Relaxed structures from a DFT study of a vacancy of Si next to interstitial O in SiC (P63mc); 4H polytype, on the hexagonal site of Si

They can include metastable forms, forms that only their symmetry keeps from distorting, and reference structures, such as a clean host or a free molecule. Many lattices were held, and may come from another functional. Learned potentials proposed many of the starting structures, and made any amorphous part.

A supercell with the defect (80 C, 1 O and 79 Si atoms, charge +1, net moment 1 μB), relaxed in HSE06:
160
Lattice="-6.1558 10.6622 0 7.6948 -2.6655 -10.0772 -12.3116 -5.3311 0" pbc="T T T"
Si -9.216 -0.014 -10.071
Si -6.1 -0.024 -10.065
Si -3.133 -0.022 -10.067
Si -0.018 -0.007 -10.073
C -4.618 -2.945 -8.281
C -6.171 -5.374 -8.198
C -3.066 -5.373 -8.198
C -7.687 -2.676 -8.188
C -1.55 -2.668 -8.19
C 1.533 -2.662 -8.193
C 4.615 -2.678 -8.195
C -9.175 -0.011 -8.18
C -0.061 -0.002 -8.182
C 3.059 -0.005 -8.189
C -10.764 2.648 -8.191
C -7.681 2.654 -8.187
C -4.614 2.704 -8.191
C -1.547 2.67 -8.192
C 1.536 2.659 -8.186
C -6.156 5.342 -8.192
C -3.071 5.341 -8.195
C 0.017 5.326 -8.193
C -6.025 0.026 -8.105
C -3.206 0.03 -8.105
Si -4.617 -6.24 -7.564
Si -6.182 -3.603 -7.568
Si -3.055 -3.599 -7.567
Si -0.002 -3.548 -7.557
Si 1.512 -0.891 -7.557
Si 4.599 -0.909 -7.562
Si -9.221 1.769 -7.554
Si -0.013 1.779 -7.556
Si 3.072 1.77 -7.557
Si -7.683 4.434 -7.558
Si 1.56 4.436 -7.557
Si -4.613 4.474 -7.558
Si -1.533 4.454 -7.56
Si -3.08 7.112 -7.561
Si 0.003 7.102 -7.562
Si -7.641 -0.924 -7.524
Si -1.596 -0.918 -7.524
Si -6.133 1.834 -7.532
Si -3.096 1.841 -7.535
O -4.615 -0.489 -7.425
C -4.618 -0.786 -5.797
C -7.699 -6.222 -5.666
C -9.233 -3.556 -5.663
C -6.166 -3.557 -5.684
C -3.071 -3.554 -5.68
C -10.769 -0.889 -5.663
C -1.548 -0.886 -5.651
C 1.533 -0.886 -5.662
C -12.31 1.779 -5.665
C -9.231 1.78 -5.66
C -6.16 1.819 -5.651
C -3.079 1.819 -5.657
C -0.005 1.781 -5.663
C -10.774 4.442 -5.667
C -7.696 4.454 -5.662
C -4.617 4.461 -5.661
C -1.536 4.455 -5.665
C -6.158 7.118 -5.66
C -3.079 7.115 -5.664
C -7.69 -0.889 -5.65
Si -4.619 -2.657 -5.146
Si -6.181 0.05 -5.059
Si -3.055 0.051 -5.06
Si -6.158 -5.334 -5.048
Si -7.695 -2.67 -5.036
Si -1.539 -2.665 -5.033
Si -12.307 0.005 -5.041
Si -9.238 0.004 -5.037
Si 0.003 0.005 -5.038
Si 3.078 -0.004 -5.038
Si -10.773 2.667 -5.042
Si -7.707 2.688 -5.028
Si -4.618 2.697 -5.022
Si -1.531 2.687 -5.037
Si 1.542 2.664 -5.042
Si -9.238 5.332 -5.041
Si -6.157 5.343 -5.035
Si -3.074 5.343 -5.037
Si -4.614 8.002 -5.034
Si -1.537 7.997 -5.041
C -10.768 -2.674 -3.156
C -7.694 -2.666 -3.152
C -4.617 -2.63 -3.221
C -6.147 0.008 -3.172
C -3.092 0.005 -3.176
C -0.001 -0.004 -3.152
C -1.542 2.665 -3.154
C -12.312 5.336 -3.158
C -9.23 -5.341 -3.144
C -12.309 -0.006 -3.149
C -9.234 -0.001 -3.149
C -13.844 2.662 -3.149
C -10.777 2.664 -3.149
C -7.705 2.674 -3.137
C -4.621 2.677 -3.141
C -9.237 5.332 -3.148
C -6.157 5.334 -3.145
C -3.074 5.333 -3.146
C -7.694 7.996 -3.15
C -4.609 7.996 -3.14
Si -10.774 6.238 -2.552
Si -10.769 -4.451 -2.522
Si -7.695 -4.442 -2.523
Si -12.308 -1.79 -2.533
Si -9.234 -1.779 -2.523
Si -6.154 -1.769 -2.542
Si -3.078 -1.771 -2.543
Si -13.845 0.887 -2.521
Si -10.774 0.888 -2.522
Si -7.698 0.893 -2.525
Si -4.617 0.899 -2.525
Si -1.538 0.887 -2.531
Si -15.374 3.545 -2.506
Si -12.31 3.558 -2.529
Si -9.251 3.554 -2.506
Si -6.162 3.561 -2.511
Si -3.076 3.558 -2.516
Si -7.696 6.22 -2.518
Si -4.614 6.219 -2.515
Si -6.15 8.881 -2.518
C -10.764 -4.462 -0.627
C -12.31 -1.814 -0.647
C -9.236 -1.78 -0.626
C -6.152 -1.773 -0.641
C -13.839 0.878 -0.616
C -10.781 0.881 -0.618
C -7.698 0.886 -0.628
C -4.617 0.887 -0.63
C -1.54 0.872 -0.636
C -15.355 3.533 -0.584
C -9.266 3.543 -0.585
C -3.078 3.549 -0.62
C -12.31 3.566 -0.628
C -6.169 3.55 -0.615
C -13.849 6.222 -0.626
C -10.773 6.235 -0.645
C -7.697 6.212 -0.623
C -4.612 6.211 -0.619
C -9.231 8.883 -0.642
C -6.141 8.872 -0.62
Si -10.769 -2.687 -0.011
Si -7.693 -2.661 -0.009
Si -12.311 -0.039 -0.033
Si -9.237 -0.005 -0.006
Si -6.157 0 -0.008
Si -3.08 -0.007 -0.01
Si -1.543 2.645 -0.011
Si -4.625 2.662 -0.003
Si -15.378 5.323 0.001
Si -12.31 5.349 -0.011
Si -9.244 5.336 -0.005
Si -6.159 5.326 0.001
Si -3.076 5.323 -0.002
Si -10.771 8.005 -0.012
Si -7.691 7.992 -0.009
Si -6.152 10.649 -0.006
